Relaxed crystal structures

PdGeSe (P213), relaxed in r2SCAN+rVV10:
{"group": "P2_13", "cell": {"a": 6.055}, "sites": [["Pd", "4a", 0.2429, 0.2429, 0.2429], ["Ge", "4a", 0.6357, 0.6357, 0.6357], ["Se", "4a", 0.8705, 0.8705, 0.8705]]}

PdGeSe (P213), relaxed in LDA:
{"group": "P2_13", "cell": {"a": 5.978}, "sites": [["Pd", "4a", 0.2449, 0.2449, 0.2449], ["Ge", "4a", 0.6337, 0.6337, 0.6337], ["Se", "4a", 0.8715, 0.8715, 0.8715]]}

BiPdSe (P213), relaxed in r2SCAN+rVV10:
{"group": "P2_13", "cell": {"a": 6.463}, "sites": [["Bi", "4a", 0.3712, 0.3712, 0.3712], ["Pd", "4a", 0.0112, 0.0112, 0.0112], ["Se", "4a", 0.6188, 0.6188, 0.6188]]}

ZrHSe (Cm), relaxed in r2SCAN+rVV10:
{"group": "Cm", "cell": {"a": 9.528, "b": 3.544, "c": 5.444, "beta": 104.13}, "sites": [["Zr", "2a", 0, 0, 0], ["Zr", "2a", 0.3607, 0, 0.4521], ["H", "2a", 0.4225, 0, 0.8343], ["H", "2a", 0.8348, 0, 0.6425], ["Se", "2a", 0.084, 0, 0.5297], ["Se", "2a", 0.7334, 0, 0.087]]}

ZrHSe (P-6m2), relaxed in r2SCAN+rVV10:
{"group": "P-6m2", "cell": {"a": 3.587, "c": 3.812}, "sites": [["Zr", "1a", 0, 0, 0], ["Se", "1d", "1/3", "2/3", 0.5], ["H", "1e", "2/3", "1/3", 0]]}
